Relaxed point defects in ZnInAsSe (I212121)

Each is one defect in a periodic cell, named by the atoms that it adds and removes. Nearby atoms may have rearranged, and its site needn't be the most stable one. Unless it was free, the lattice is the bulk crystal's, which may come from another functional.

One Se vacancy (As16In16Se15Zn16), relaxed in r2SCAN:
63
Lattice="0 11.8696 0 0 -5.9348 11.7103 11.8236 5.9348 0" pbc="T T T"
Se 4.464 2.888 0.007
Se 7.398 6.044 0.003
Se 1.478 6.096 0
Se 4.403 8.806 0.005
In 2.525 10.518 1.154
Zn 5.879 7.426 1.498
In 8.842 4.392 1.565
In 2.932 4.494 1.556
In 8.826 10.411 1.611
Zn 5.863 13.281 1.56
Zn 11.766 13.375 1.568
Zn 11.521 7.664 1.775
As 4.397 11.745 2.72
As 7.194 2.92 2.932
As 1.337 2.992 2.944
As 4.606 5.923 2.918
As 1.298 8.941 2.89
As 7.191 8.892 2.92
As 10.504 11.849 2.95
As 10.473 5.878 2.956
In 2.959 1.414 4.219
In 2.957 7.46 4.198
Zn 5.798 10.383 4.238
Zn 5.892 4.419 4.326
In 8.833 7.416 4.281
In 8.849 13.322 4.29
Zn 0.021 -1.514 4.371
Zn 0.005 4.461 4.366
Se 4.423 3.026 5.826
Se 1.499 5.849 5.836
Se 4.427 9 5.846
Se 1.457 -0.086 5.874
Se 10.357 3.026 5.884
Se 7.39 5.792 5.855
Se 10.352 9 5.864
Se 7.39 11.704 5.855
Zn 2.951 -1.474 7.344
Zn 2.934 4.421 7.34
In 5.931 1.452 7.42
Zn 8.887 4.419 7.384
In 5.946 7.416 7.429
In 11.822 7.46 7.513
Zn 8.981 10.383 7.473
In 11.82 13.283 7.492
As 1.619 -2.942 8.767
As 4.275 -0.021 8.761
As 7.585 2.92 8.779
As 1.658 3.006 8.821
As 4.307 5.878 8.754
As 10.173 5.923 8.793
As 7.589 8.892 8.791
As 10.383 11.745 8.991
Zn 3.258 7.664 9.936
In 5.953 -1.459 10.1
Zn 3.014 1.506 10.143
In 5.938 4.392 10.146
In 0.024 -1.44 10.154
Zn 8.916 1.411 10.15
Zn 8.9 7.426 10.213
In 0.431 4.584 10.557
Se 10.315 2.888 11.704
Se 7.381 6.044 11.707
Se 10.376 8.806 11.705
